Relaxed structures from a DFT study of the reaction O-H* + AlMe3 → O-AlMe2* + CH4 (first ligand exchange) on hydroxylated monoclinic HfO2(001), with 7.6 bridging OH per nm²

They can include metastable forms, forms that only their symmetry keeps from distorting, and reference structures, such as a clean host or a free molecule. Many lattices were held, and may come from another functional. Learned potentials proposed many of the starting structures, and made any amorphous part.

A slab (1 Al, 3 C, 25 H, 32 Hf and 72 O atoms), relaxed in r2SCAN+rVV10 with the first 36 atoms held:
133
Lattice="10.179 0 0 0 10.3684 0 0 0 27.5" pbc="T T F"
H 3.292 1.962 6
H 8.381 1.962 6.001
H 3.289 7.146 6
H 8.379 7.145 6
O 3.831 1.323 6.473
O 8.92 1.323 6.473
O 3.829 6.508 6.472
O 8.919 6.507 6.472
H 0.565 0.193 6.641
H 5.654 0.192 6.641
H 0.564 5.377 6.64
H 5.653 5.374 6.643
O 4.339 3.886 6.775
O 9.429 3.885 6.775
O 4.34 9.069 6.774
O 9.429 9.069 6.774
O 1.188 0.791 7.1
O 6.277 0.791 7.099
O 1.187 5.975 7.099
O 6.276 5.973 7.1
Hf 2.993 4.966 7.691
Hf 8.083 4.966 7.691
Hf 2.994 10.15 7.691
Hf 8.083 10.15 7.691
Hf 5.069 2.405 7.925
Hf 10.159 2.406 7.924
Hf 5.069 7.59 7.924
Hf 10.158 7.59 7.924
O 1.733 3.438 8.218
O 6.823 3.437 8.218
O 1.733 8.621 8.218
O 6.823 8.621 8.218
O 3.591 1.225 9.029
O 8.681 1.225 9.029
O 3.591 6.409 9.028
O 8.681 6.409 9.028
O 4.034 3.887 9.303
O 9.123 3.886 9.302
O 4.038 9.073 9.303
O 9.121 9.074 9.309
O 5.903 1.646 9.833
O 0.805 1.654 9.839
O 0.81 6.837 9.833
O 5.899 6.833 9.83
Hf 2.465 2.77 10.192
Hf 7.557 2.77 10.197
Hf 2.465 7.959 10.193
Hf 7.549 7.961 10.197
Hf 4.694 5.4 10.646
Hf 9.787 5.398 10.645
Hf 4.706 0.213 10.655
Hf 9.784 0.217 10.657
O 1.303 4.267 10.925
O 6.387 4.261 10.929
O 1.306 9.464 10.917
O 6.396 9.453 10.948
O 3.132 1.326 11.596
O 8.208 1.327 11.62
O 3.127 6.511 11.591
O 8.215 6.511 11.588
O 3.616 3.834 11.858
O 8.71 3.829 11.853
O 3.627 9.02 11.854
O 8.708 9.026 11.872
O 0.345 0.882 12.541
O 5.448 0.892 12.541
O 0.343 6.063 12.526
O 5.447 6.078 12.515
Hf 2.048 4.943 12.8
Hf 7.15 4.956 12.785
Hf 2.054 10.125 12.8
Hf 7.156 10.139 12.835
Hf 4.258 2.386 13.256
Hf 9.366 2.392 13.28
Hf 4.288 7.578 13.254
Hf 9.378 7.587 13.257
O 0.899 8.632 13.547
O 0.856 3.489 13.598
O 5.934 3.508 13.604
O 5.985 8.659 13.594
O 2.713 6.452 14.148
O 7.798 6.475 14.149
O 2.684 1.271 14.159
O 7.78 1.289 14.24
O 3.158 3.937 14.417
O 8.249 3.963 14.388
O 3.181 9.122 14.403
O 8.303 9.167 14.459
O 4.964 1.761 15.24
O 4.993 6.927 15.232
O 10.079 6.947 15.231
O 10.052 1.79 15.272
Hf 1.661 2.775 15.534
Hf 6.715 2.793 15.471
Hf 1.683 7.922 15.486
Hf 6.771 7.918 15.503
Hf 3.713 0.209 15.769
Hf 3.74 5.388 15.77
Hf 8.836 5.396 15.751
Hf 8.852 0.234 15.871
O 0.529 9.606 16.131
O 0.507 4.445 16.282
O 5.564 4.408 16.317
O 5.519 9.537 16.268
H 6.216 5.095 16.628
H 6.135 10.21 16.638
O 2.391 1.314 16.707
H 1.128 5.079 16.707
O 7.408 6.384 16.679
O 2.389 6.469 16.694
H 1.1 10.163 16.699
O 7.245 1.229 16.774
O 8.075 3.735 16.818
O 8.032 8.946 16.895
O 2.921 3.847 16.974
O 2.872 9.026 16.96
H 3.433 3.188 17.451
H 3.394 8.397 17.466
H 7.944 3.646 17.774
H 7.878 8.868 17.843
H 0.202 1.277 17.947
C 9.614 0.702 18.482
Al 7.634 1.154 18.562
H 9.965 10.038 18.56
H 6.487 9.098 19.109
H 6.399 3.401 19.235
H 5.473 0.112 19.42
C 6.52 10.14 19.447
H 9.728 1.101 19.506
C 7.311 2.865 19.528
H 8.118 3.61 19.589
H 6.782 10.104 20.513
H 7.143 2.566 20.572

A slab (1 Al, 3 C, 25 H, 32 Hf and 72 O atoms), relaxed in r2SCAN+rVV10 with the first 36 atoms held:
133
Lattice="10.179 0 0 0 10.3684 0 0 0 27.5" pbc="T T F"
H 3.292 1.962 6
H 8.381 1.962 6.001
H 3.289 7.146 6
H 8.379 7.145 6
O 3.831 1.323 6.473
O 8.92 1.323 6.473
O 3.829 6.508 6.472
O 8.919 6.507 6.472
H 0.565 0.193 6.641
H 5.654 0.192 6.641
H 0.564 5.377 6.64
H 5.653 5.374 6.643
O 4.339 3.886 6.775
O 9.429 3.885 6.775
O 4.34 9.069 6.774
O 9.429 9.069 6.774
O 1.188 0.791 7.1
O 6.277 0.791 7.099
O 1.187 5.975 7.099
O 6.276 5.973 7.1
Hf 2.993 4.966 7.691
Hf 8.083 4.966 7.691
Hf 2.994 10.15 7.691
Hf 8.083 10.15 7.691
Hf 5.069 2.405 7.925
Hf 10.159 2.406 7.924
Hf 5.069 7.59 7.924
Hf 10.158 7.59 7.924
O 1.733 3.438 8.218
O 6.823 3.437 8.218
O 1.733 8.621 8.218
O 6.823 8.621 8.218
O 3.591 1.225 9.029
O 8.681 1.225 9.029
O 3.591 6.409 9.028
O 8.681 6.409 9.028
O 4.032 3.885 9.307
O 9.125 3.889 9.296
O 4.037 9.074 9.303
O 9.119 9.07 9.318
O 5.903 1.645 9.823
O 0.806 1.65 9.84
O 0.812 6.835 9.826
O 5.904 6.828 9.832
Hf 2.465 2.769 10.199
Hf 7.555 2.772 10.188
Hf 2.464 7.959 10.189
Hf 7.55 7.958 10.207
Hf 4.701 0.222 10.649
Hf 9.789 5.402 10.643
Hf 9.784 0.214 10.66
Hf 4.695 5.397 10.651
O 6.374 4.244 10.947
O 1.307 4.27 10.926
O 1.302 9.454 10.926
O 6.398 9.461 10.937
O 3.134 1.326 11.597
O 8.211 1.331 11.601
O 3.125 6.514 11.591
O 8.216 6.509 11.605
O 8.71 3.838 11.826
O 3.623 3.835 11.875
O 3.624 9.022 11.85
O 8.703 9.023 11.906
O 0.35 0.888 12.533
O 5.464 0.918 12.524
O 0.355 6.074 12.518
O 5.444 6.086 12.514
Hf 2.052 4.94 12.805
Hf 7.15 4.957 12.797
Hf 2.055 10.134 12.798
Hf 7.144 10.135 12.82
Hf 9.365 2.418 13.238
Hf 4.271 7.579 13.239
Hf 4.291 2.397 13.291
Hf 9.378 7.549 13.3
O 0.873 3.481 13.581
O 0.856 8.685 13.584
O 5.965 8.665 13.568
O 5.926 3.56 13.671
O 2.7 1.279 14.159
O 7.812 1.273 14.19
O 7.749 6.45 14.197
O 2.708 6.459 14.155
O 8.295 3.951 14.346
O 3.155 3.941 14.439
O 3.174 9.127 14.401
O 8.262 9.111 14.527
O 10.071 1.783 15.241
O 4.996 6.914 15.238
O 10.102 6.936 15.217
O 4.999 1.74 15.258
Hf 1.66 2.782 15.533
Hf 6.789 2.851 15.527
Hf 1.674 7.926 15.493
Hf 6.708 7.921 15.503
Hf 8.906 0.235 15.737
Hf 3.714 0.23 15.765
Hf 3.708 5.39 15.795
Hf 8.775 5.361 15.84
O 0.498 9.583 16.245
O 5.563 9.574 16.245
O 0.46 4.424 16.265
O 5.433 4.342 16.389
H 6.167 10.319 16.459
O 7.395 1.212 16.74
O 2.368 1.309 16.702
O 2.384 6.493 16.714
O 7.853 3.92 16.826
H 1.062 5.025 16.751
O 7.645 6.745 16.77
H 1.095 10.155 16.774
O 2.834 3.865 17.002
H 6.087 4.754 16.981
O 2.905 9.04 16.954
O 8.077 9.339 17.321
H 3.39 3.227 17.46
H 3.386 8.415 17.502
H 8.475 8.505 17.612
H 10.118 1.297 18.304
Al 7.632 0.469 18.392
H 5.111 0.653 18.908
C 9.353 1.109 19.074
H 6.809 3.739 19.061
C 5.99 0.241 19.421
H 5.147 3.265 19.527
H 9.225 2.072 19.582
H 5.64 4.976 19.579
H 5.772 9.55 19.598
C 5.973 3.948 19.731
H 9.817 0.424 19.793
H 6.033 0.727 20.4
H 6.288 3.825 20.768

A slab (1 Al, 3 C, 25 H, 32 Hf and 72 O atoms), relaxed in r2SCAN+rVV10 with the first 36 atoms held:
133
Lattice="10.179 0 0 0 10.3684 0 0 0 27.5" pbc="T T F"
H 3.292 1.962 6
H 8.381 1.962 6.001
H 3.289 7.146 6
H 8.379 7.145 6
O 3.831 1.323 6.473
O 8.92 1.323 6.473
O 3.829 6.508 6.472
O 8.919 6.507 6.472
H 0.565 0.193 6.641
H 5.654 0.192 6.641
H 0.564 5.377 6.64
H 5.653 5.374 6.643
O 4.339 3.886 6.775
O 9.429 3.885 6.775
O 4.34 9.069 6.774
O 9.429 9.069 6.774
O 1.188 0.791 7.1
O 6.277 0.791 7.099
O 1.187 5.975 7.099
O 6.276 5.973 7.1
Hf 2.993 4.966 7.691
Hf 8.083 4.966 7.691
Hf 2.994 10.15 7.691
Hf 8.083 10.15 7.691
Hf 5.069 2.405 7.925
Hf 10.159 2.406 7.924
Hf 5.069 7.59 7.924
Hf 10.158 7.59 7.924
O 1.733 3.438 8.218
O 6.823 3.437 8.218
O 1.733 8.621 8.218
O 6.823 8.621 8.218
O 3.591 1.225 9.029
O 8.681 1.225 9.029
O 3.591 6.409 9.028
O 8.681 6.409 9.028
O 4.032 3.885 9.308
O 9.125 3.889 9.296
O 4.038 9.074 9.302
O 9.119 9.07 9.318
O 5.902 1.646 9.823
O 0.805 1.651 9.84
O 0.812 6.835 9.827
O 5.903 6.828 9.833
Hf 2.464 2.769 10.2
Hf 7.556 2.771 10.187
Hf 2.464 7.96 10.188
Hf 7.549 7.958 10.207
Hf 4.701 0.222 10.647
Hf 9.79 5.402 10.643
Hf 9.783 0.214 10.66
Hf 4.695 5.396 10.651
O 6.375 4.244 10.945
O 1.308 4.27 10.926
O 1.303 9.457 10.923
O 6.4 9.466 10.931
O 3.134 1.325 11.598
O 8.211 1.332 11.602
O 3.124 6.513 11.591
O 8.217 6.509 11.604
O 8.71 3.837 11.828
O 3.623 9.02 11.846
O 3.623 3.835 11.879
O 8.702 9.025 11.908
O 0.349 0.887 12.535
O 5.462 0.918 12.523
O 0.355 6.07 12.518
O 5.444 6.083 12.512
Hf 2.052 4.937 12.809
Hf 7.149 4.952 12.796
Hf 2.057 10.137 12.796
Hf 7.142 10.136 12.819
Hf 9.364 2.416 13.241
Hf 4.263 7.573 13.231
Hf 4.292 2.397 13.294
Hf 9.38 7.548 13.297
O 0.878 3.473 13.581
O 0.859 8.683 13.574
O 5.962 8.658 13.551
O 5.928 3.558 13.671
O 2.703 1.281 14.163
O 7.812 1.269 14.189
O 7.745 6.443 14.193
O 2.705 6.459 14.155
O 3.156 3.943 14.45
O 8.298 3.949 14.354
O 3.178 9.131 14.396
O 8.257 9.107 14.534
O 10.069 1.784 15.248
O 4.987 6.902 15.232
O 10.099 6.942 15.205
O 5.006 1.734 15.257
Hf 1.658 2.778 15.535
Hf 6.79 2.859 15.53
Hf 1.671 7.929 15.485
Hf 6.698 7.909 15.475
Hf 8.908 0.231 15.741
Hf 3.725 0.224 15.767
Hf 3.696 5.39 15.811
Hf 8.773 5.373 15.843
O 0.513 9.598 16.234
O 5.591 9.572 16.231
O 0.452 4.429 16.254
O 5.408 4.317 16.393
H 6.19 10.316 16.458
O 7.422 1.244 16.742
O 2.368 1.296 16.7
H 1.059 5.057 16.704
O 2.331 6.473 16.703
H 1.117 10.189 16.738
O 7.817 3.964 16.837
O 7.674 6.797 16.762
O 2.929 9.015 16.941
O 2.818 3.857 17.016
H 6.067 4.722 16.987
O 8.141 9.419 17.394
H 3.385 3.214 17.453
H 3.384 8.399 17.52
H 8.494 8.562 17.671
H 5.354 6.809 18.128
Al 7.585 0.531 18.417
H 10.04 1.353 18.599
H 3.941 5.864 18.738
H 5.087 0.983 18.858
C 4.895 6.328 18.997
H 5.442 9.647 19.1
C 5.836 0.288 19.264
C 9.182 1.248 19.281
H 5.587 5.577 19.377
H 8.995 2.253 19.676
H 4.72 7.084 19.763
H 9.535 0.634 20.118
H 5.85 0.457 20.345

A slab (1 Al, 3 C, 25 H, 32 Hf and 72 O atoms), relaxed in r2SCAN+rVV10 with the first 36 atoms held:
133
Lattice="10.179 0 0 0 10.3684 0 0 0 27.5" pbc="T T F"
H 3.292 1.962 6
H 8.381 1.962 6.001
H 3.289 7.146 6
H 8.379 7.145 6
O 3.831 1.323 6.473
O 8.92 1.323 6.473
O 3.829 6.508 6.472
O 8.919 6.507 6.472
H 0.565 0.193 6.641
H 5.654 0.192 6.641
H 0.564 5.377 6.64
H 5.653 5.374 6.643
O 4.339 3.886 6.775
O 9.429 3.885 6.775
O 4.34 9.069 6.774
O 9.429 9.069 6.774
O 1.188 0.791 7.1
O 6.277 0.791 7.099
O 1.187 5.975 7.099
O 6.276 5.973 7.1
Hf 2.993 4.966 7.691
Hf 8.083 4.966 7.691
Hf 2.994 10.15 7.691
Hf 8.083 10.15 7.691
Hf 5.069 2.405 7.925
Hf 10.159 2.406 7.924
Hf 5.069 7.59 7.924
Hf 10.158 7.59 7.924
O 1.733 3.438 8.218
O 6.823 3.437 8.218
O 1.733 8.621 8.218
O 6.823 8.621 8.218
O 3.591 1.225 9.029
O 8.681 1.225 9.029
O 3.591 6.409 9.028
O 8.681 6.409 9.028
O 4.032 3.884 9.305
O 9.126 3.888 9.298
O 4.037 9.072 9.311
O 9.114 9.065 9.332
O 0.818 1.632 9.82
O 5.904 1.645 9.825
O 0.821 6.826 9.807
O 5.901 6.833 9.831
Hf 2.462 2.77 10.196
Hf 7.555 2.775 10.186
Hf 2.459 7.959 10.189
Hf 7.54 7.962 10.217
Hf 4.696 5.396 10.647
Hf 9.784 5.417 10.642
Hf 4.714 0.216 10.655
Hf 9.785 0.219 10.657
O 1.295 4.269 10.924
O 6.378 4.254 10.936
O 1.28 9.418 10.96
O 6.412 9.462 10.958
O 3.145 1.326 11.596
O 8.222 1.337 11.592
O 3.131 6.523 11.588
O 8.214 6.524 11.607
O 8.707 3.861 11.83
O 3.615 3.841 11.865
O 3.614 9.03 11.871
O 8.708 9.048 11.969
O 0.393 0.933 12.477
O 5.474 0.903 12.526
O 0.375 6.135 12.491
O 5.44 6.08 12.517
Hf 7.141 4.947 12.801
Hf 2.051 4.954 12.797
Hf 2.045 10.128 12.816
Hf 7.161 10.149 12.876
Hf 9.384 2.42 13.207
Hf 4.256 7.569 13.238
Hf 4.282 2.38 13.26
Hf 9.374 7.56 13.323
O 0.874 3.526 13.579
O 5.941 3.506 13.622
O 5.962 8.664 13.572
O 0.812 8.749 13.684
O 2.714 1.257 14.16
O 7.859 1.314 14.159
O 7.76 6.449 14.182
O 2.695 6.451 14.158
O 3.182 3.933 14.431
O 8.274 3.962 14.381
O 3.168 9.102 14.444
O 8.236 9.143 14.703
O 10.162 1.732 15.097
O 4.99 1.71 15.218
O 10.119 6.83 15.188
O 4.979 6.89 15.2
Hf 6.766 2.742 15.486
Hf 1.708 2.77 15.496
Hf 1.648 7.911 15.533
Hf 6.682 7.898 15.465
Hf 3.739 0.194 15.803
Hf 3.721 5.383 15.8
Hf 8.788 5.371 15.828
Hf 8.974 0.385 15.893
O 0.465 4.356 16.243
O 5.528 4.338 16.31
O 5.616 9.522 16.354
O 0.309 9.348 16.461
O 7.292 1.108 16.617
H 6.246 10.287 16.568
O 2.406 1.317 16.7
O 2.407 6.496 16.716
O 7.622 6.711 16.741
O 8 3.736 16.888
H 1.01 4.841 16.89
O 2.868 3.858 17.002
H 6.081 4.735 17.001
O 2.848 9.051 17.01
H 0.85 9.693 17.19
H 3.379 3.205 17.49
H 3.325 8.393 17.527
O 9.56 1.333 17.755
H 0.324 1.402 17.96
H 5.428 6.599 18.206
Al 8.582 2.827 18.363
H 3.949 5.726 18.769
H 6.072 2.428 18.883
H 0.813 3.766 18.952
C 4.952 6.064 19.033
H 9.768 5.02 19.091
C 9.952 3.946 19.256
H 5.574 5.211 19.308
C 7.013 2.323 19.442
H 7.054 1.277 19.768
H 4.88 6.745 19.882
H 9.922 3.816 20.345
H 6.912 2.929 20.351

A slab (1 Al, 3 C, 25 H, 32 Hf and 72 O atoms), relaxed in r2SCAN+rVV10 with the first 36 atoms held:
133
Lattice="10.179 0 0 0 10.3684 0 0 0 27.5" pbc="T T F"
H 3.292 1.962 6
H 8.381 1.962 6.001
H 3.289 7.146 6
H 8.379 7.145 6
O 3.831 1.323 6.473
O 8.92 1.323 6.473
O 3.829 6.508 6.472
O 8.919 6.507 6.472
H 0.565 0.193 6.641
H 5.654 0.192 6.641
H 0.564 5.377 6.64
H 5.653 5.374 6.643
O 4.339 3.886 6.775
O 9.429 3.885 6.775
O 4.34 9.069 6.774
O 9.429 9.069 6.774
O 1.188 0.791 7.1
O 6.277 0.791 7.099
O 1.187 5.975 7.099
O 6.276 5.973 7.1
Hf 2.993 4.966 7.691
Hf 8.083 4.966 7.691
Hf 2.994 10.15 7.691
Hf 8.083 10.15 7.691
Hf 5.069 2.405 7.925
Hf 10.159 2.406 7.924
Hf 5.069 7.59 7.924
Hf 10.158 7.59 7.924
O 1.733 3.438 8.218
O 6.823 3.437 8.218
O 1.733 8.621 8.218
O 6.823 8.621 8.218
O 3.591 1.225 9.029
O 8.681 1.225 9.029
O 3.591 6.409 9.028
O 8.681 6.409 9.028
O 4.034 3.887 9.303
O 9.123 3.886 9.302
O 4.038 9.073 9.303
O 9.121 9.074 9.309
O 5.902 1.646 9.834
O 0.805 1.654 9.839
O 0.81 6.836 9.833
O 5.899 6.834 9.831
Hf 2.464 2.77 10.192
Hf 7.556 2.77 10.197
Hf 2.465 7.959 10.193
Hf 7.549 7.961 10.197
Hf 4.693 5.4 10.646
Hf 9.787 5.398 10.645
Hf 4.705 0.213 10.655
Hf 9.783 0.217 10.657
O 1.302 4.267 10.925
O 6.387 4.261 10.929
O 1.305 9.464 10.918
O 6.396 9.454 10.947
O 3.131 1.326 11.596
O 8.207 1.327 11.62
O 3.126 6.511 11.591
O 8.214 6.511 11.588
O 3.616 3.835 11.858
O 8.71 3.829 11.853
O 3.626 9.02 11.854
O 8.708 9.026 11.872
O 0.344 0.883 12.541
O 5.447 0.892 12.541
O 0.342 6.063 12.526
O 5.446 6.078 12.515
Hf 2.047 4.943 12.801
Hf 7.149 4.956 12.785
Hf 2.053 10.125 12.8
Hf 7.155 10.138 12.834
Hf 4.256 2.386 13.256
Hf 9.365 2.392 13.28
Hf 4.286 7.578 13.253
Hf 9.378 7.587 13.257
O 0.897 8.634 13.549
O 0.854 3.489 13.598
O 5.934 3.507 13.602
O 5.985 8.657 13.591
O 2.711 6.452 14.148
O 7.797 6.474 14.149
O 2.682 1.271 14.159
O 7.78 1.288 14.239
O 3.157 3.937 14.416
O 8.248 3.963 14.388
O 3.18 9.122 14.403
O 8.301 9.166 14.458
O 4.962 1.762 15.239
O 4.992 6.927 15.231
O 10.077 6.947 15.232
O 10.05 1.79 15.274
Hf 1.659 2.775 15.535
Hf 6.714 2.793 15.471
Hf 1.681 7.923 15.488
Hf 6.769 7.917 15.501
Hf 3.711 0.209 15.769
Hf 3.738 5.389 15.77
Hf 8.835 5.396 15.752
Hf 8.849 0.233 15.87
O 0.527 9.607 16.135
O 0.505 4.445 16.283
O 5.563 4.409 16.315
O 5.519 9.538 16.261
H 6.214 5.095 16.628
H 6.134 10.211 16.633
O 2.388 1.314 16.707
H 1.127 5.079 16.709
O 7.406 6.385 16.679
O 2.388 6.47 16.695
H 1.098 10.167 16.7
O 7.241 1.227 16.77
O 8.072 3.734 16.819
O 8.032 8.945 16.894
O 2.92 3.847 16.974
O 2.872 9.027 16.961
H 3.429 3.189 17.454
H 3.393 8.398 17.468
H 7.941 3.638 17.774
H 7.875 8.867 17.841
H 0.172 1.273 17.946
C 9.591 0.698 18.494
Al 7.61 1.146 18.564
H 9.945 10.035 18.569
H 6.435 9.099 19.068
H 6.366 3.39 19.233
H 5.428 0.116 19.395
C 6.471 10.135 19.426
H 9.719 1.101 19.513
C 7.282 2.859 19.526
H 8.083 3.61 19.588
H 6.724 10.078 20.493
H 7.116 2.56 20.57

A slab (1 Al, 3 C, 25 H, 32 Hf and 72 O atoms), relaxed in r2SCAN+rVV10 with the first 36 atoms held:
133
Lattice="10.179 0 0 0 10.3684 0 0 0 27.5" pbc="T T F"
H 3.292 1.962 6
H 8.381 1.962 6.001
H 3.289 7.146 6
H 8.379 7.145 6
O 3.831 1.323 6.473
O 8.92 1.323 6.473
O 3.829 6.508 6.472
O 8.919 6.507 6.472
H 0.565 0.193 6.641
H 5.654 0.192 6.641
H 0.564 5.377 6.64
H 5.653 5.374 6.643
O 4.339 3.886 6.775
O 9.429 3.885 6.775
O 4.34 9.069 6.774
O 9.429 9.069 6.774
O 1.188 0.791 7.1
O 6.277 0.791 7.099
O 1.187 5.975 7.099
O 6.276 5.973 7.1
Hf 2.993 4.966 7.691
Hf 8.083 4.966 7.691
Hf 2.994 10.15 7.691
Hf 8.083 10.15 7.691
Hf 5.069 2.405 7.925
Hf 10.159 2.406 7.924
Hf 5.069 7.59 7.924
Hf 10.158 7.59 7.924
O 1.733 3.438 8.218
O 6.823 3.437 8.218
O 1.733 8.621 8.218
O 6.823 8.621 8.218
O 3.591 1.225 9.029
O 8.681 1.225 9.029
O 3.591 6.409 9.028
O 8.681 6.409 9.028
O 4.034 3.887 9.302
O 9.123 3.886 9.302
O 4.038 9.073 9.303
O 9.121 9.074 9.31
O 5.902 1.647 9.834
O 0.804 1.654 9.839
O 0.809 6.837 9.834
O 5.899 6.834 9.831
Hf 2.465 2.77 10.192
Hf 7.557 2.77 10.197
Hf 2.465 7.959 10.192
Hf 7.549 7.961 10.197
Hf 4.693 5.4 10.646
Hf 9.787 5.398 10.645
Hf 4.706 0.212 10.655
Hf 9.783 0.217 10.658
O 1.302 4.267 10.925
O 6.387 4.261 10.929
O 1.306 9.464 10.916
O 6.397 9.454 10.947
O 3.132 1.326 11.595
O 8.207 1.327 11.622
O 3.126 6.51 11.59
O 8.214 6.511 11.588
O 3.616 3.834 11.857
O 8.71 3.828 11.853
O 3.627 9.019 11.852
O 8.708 9.026 11.873
O 0.344 0.881 12.541
O 5.446 0.89 12.543
O 0.341 6.061 12.526
O 5.446 6.075 12.516
Hf 2.047 4.942 12.799
Hf 7.149 4.955 12.785
Hf 2.053 10.124 12.798
Hf 7.156 10.138 12.836
Hf 4.257 2.386 13.256
Hf 9.365 2.39 13.281
Hf 4.288 7.578 13.253
Hf 9.377 7.587 13.257
O 0.898 8.631 13.545
O 0.854 3.488 13.597
O 5.934 3.507 13.603
O 5.988 8.654 13.589
O 2.712 6.451 14.147
O 7.797 6.474 14.149
O 2.682 1.271 14.157
O 7.778 1.286 14.244
O 3.157 3.937 14.415
O 8.248 3.962 14.388
O 3.18 9.121 14.4
O 8.304 9.164 14.463
O 4.961 1.764 15.24
O 4.992 6.929 15.232
O 10.078 6.947 15.231
O 10.048 1.791 15.273
Hf 1.658 2.776 15.534
Hf 6.714 2.792 15.472
Hf 1.682 7.921 15.483
Hf 6.771 7.918 15.503
Hf 8.836 5.396 15.749
Hf 3.708 0.21 15.764
Hf 3.74 5.388 15.769
Hf 8.85 0.233 15.876
O 0.528 9.605 16.128
O 5.518 9.546 16.249
O 0.506 4.445 16.284
O 5.564 4.41 16.316
H 6.215 5.097 16.626
H 6.136 10.224 16.608
O 2.388 1.315 16.705
H 1.128 5.08 16.707
O 7.408 6.383 16.678
O 2.389 6.469 16.694
H 1.098 10.163 16.696
O 7.24 1.228 16.78
O 8.073 3.734 16.818
O 8.015 8.951 16.904
O 2.92 3.847 16.973
O 2.874 9.026 16.957
H 3.432 3.187 17.448
H 3.393 8.389 17.457
H 7.938 3.649 17.773
H 7.835 8.884 17.849
H 0.225 1.295 17.949
C 9.631 0.712 18.466
H 9.975 10.044 18.528
Al 7.648 1.149 18.567
H 5.706 9.771 18.935
H 6.374 3.371 19.24
C 6.635 10.047 19.449
H 9.737 1.085 19.5
C 7.302 2.859 19.528
H 8.091 3.624 19.567
H 7.178 9.107 19.625
H 6.337 0.014 20.45
H 7.157 2.571 20.577

A slab (1 Al, 3 C, 25 H, 32 Hf and 72 O atoms), relaxed in r2SCAN+rVV10 with the first 36 atoms held:
133
Lattice="10.179 0 0 0 10.3684 0 0 0 27.5" pbc="T T F"
H 3.292 1.962 6
H 8.381 1.962 6.001
H 3.289 7.146 6
H 8.379 7.145 6
O 3.831 1.323 6.473
O 8.92 1.323 6.473
O 3.829 6.508 6.472
O 8.919 6.507 6.472
H 0.565 0.193 6.641
H 5.654 0.192 6.641
H 0.564 5.377 6.64
H 5.653 5.374 6.643
O 4.339 3.886 6.775
O 9.429 3.885 6.775
O 4.34 9.069 6.774
O 9.429 9.069 6.774
O 1.188 0.791 7.1
O 6.277 0.791 7.099
O 1.187 5.975 7.099
O 6.276 5.973 7.1
Hf 2.993 4.966 7.691
Hf 8.083 4.966 7.691
Hf 2.994 10.15 7.691
Hf 8.083 10.15 7.691
Hf 5.069 2.405 7.925
Hf 10.159 2.406 7.924
Hf 5.069 7.59 7.924
Hf 10.158 7.59 7.924
O 1.733 3.438 8.218
O 6.823 3.437 8.218
O 1.733 8.621 8.218
O 6.823 8.621 8.218
O 3.591 1.225 9.029
O 8.681 1.225 9.029
O 3.591 6.409 9.028
O 8.681 6.409 9.028
O 4.034 3.887 9.304
O 9.123 3.887 9.302
O 4.034 9.072 9.308
O 9.124 9.074 9.306
O 5.901 1.646 9.831
O 0.807 1.652 9.838
O 0.809 6.837 9.833
O 5.901 6.831 9.83
Hf 2.465 2.773 10.196
Hf 7.555 2.769 10.194
Hf 2.462 7.96 10.197
Hf 7.553 7.957 10.194
Hf 4.693 5.401 10.648
Hf 9.788 5.398 10.645
Hf 4.697 0.217 10.652
Hf 9.789 0.215 10.658
O 1.306 4.271 10.927
O 6.383 4.257 10.933
O 1.306 9.458 10.935
O 6.391 9.453 10.935
O 3.127 1.329 11.599
O 8.211 1.326 11.614
O 3.124 6.513 11.595
O 8.217 6.509 11.585
O 8.707 3.833 11.849
O 3.621 3.835 11.862
O 3.622 9.025 11.87
O 8.709 9.021 11.858
O 0.348 0.884 12.542
O 5.446 0.899 12.53
O 0.35 6.071 12.525
O 5.441 6.079 12.519
Hf 2.054 4.948 12.805
Hf 7.145 4.956 12.787
Hf 2.065 10.138 12.82
Hf 7.138 10.128 12.81
Hf 4.271 2.391 13.268
Hf 9.36 2.394 13.267
Hf 4.275 7.578 13.265
Hf 9.39 7.589 13.252
O 0.853 3.488 13.586
O 5.943 3.51 13.622
O 0.892 8.665 13.585
O 5.973 8.651 13.58
O 7.81 6.471 14.141
O 2.708 1.286 14.173
O 7.759 1.28 14.22
O 2.698 6.464 14.163
O 3.156 3.948 14.413
O 8.254 3.96 14.388
O 3.185 9.148 14.447
O 8.282 9.147 14.41
O 10.035 1.783 15.247
O 4.995 6.909 15.227
O 10.074 6.973 15.246
O 4.994 1.75 15.254
Hf 1.64 2.772 15.519
Hf 6.747 2.788 15.492
Hf 6.771 7.9 15.489
Hf 1.674 7.954 15.526
Hf 3.718 0.235 15.838
Hf 8.836 0.199 15.78
Hf 3.736 5.384 15.778
Hf 8.84 5.405 15.751
O 5.541 9.507 16.237
O 0.489 9.643 16.232
O 5.567 4.398 16.319
O 0.509 4.457 16.266
H 6.215 5.078 16.643
H 1.113 10.32 16.611
O 2.254 1.261 16.679
H 1.133 5.084 16.697
O 7.412 6.395 16.677
O 2.393 6.478 16.705
H 6.141 10.118 16.702
O 7.437 1.259 16.84
O 8.082 3.768 16.821
O 2.919 3.809 16.944
O 8.04 8.958 16.864
O 2.881 9.028 16.995
H 3.391 8.373 17.478
H 3.341 3.225 17.581
H 4.682 1.756 17.72
H 8.002 3.599 17.774
H 8.016 8.844 17.821
H 4.62 0.122 18.448
C 5.019 1.138 18.57
Al 7.014 1.296 18.674
H 6.853 3.917 19.306
H 9.041 10.061 19.295
H 4.494 1.55 19.441
C 7.443 3.03 19.572
H 8.495 3.336 19.649
H 7.509 9.216 19.584
C 7.995 10.203 19.601
H 7.15 2.804 20.608
H 8.046 0.096 20.666
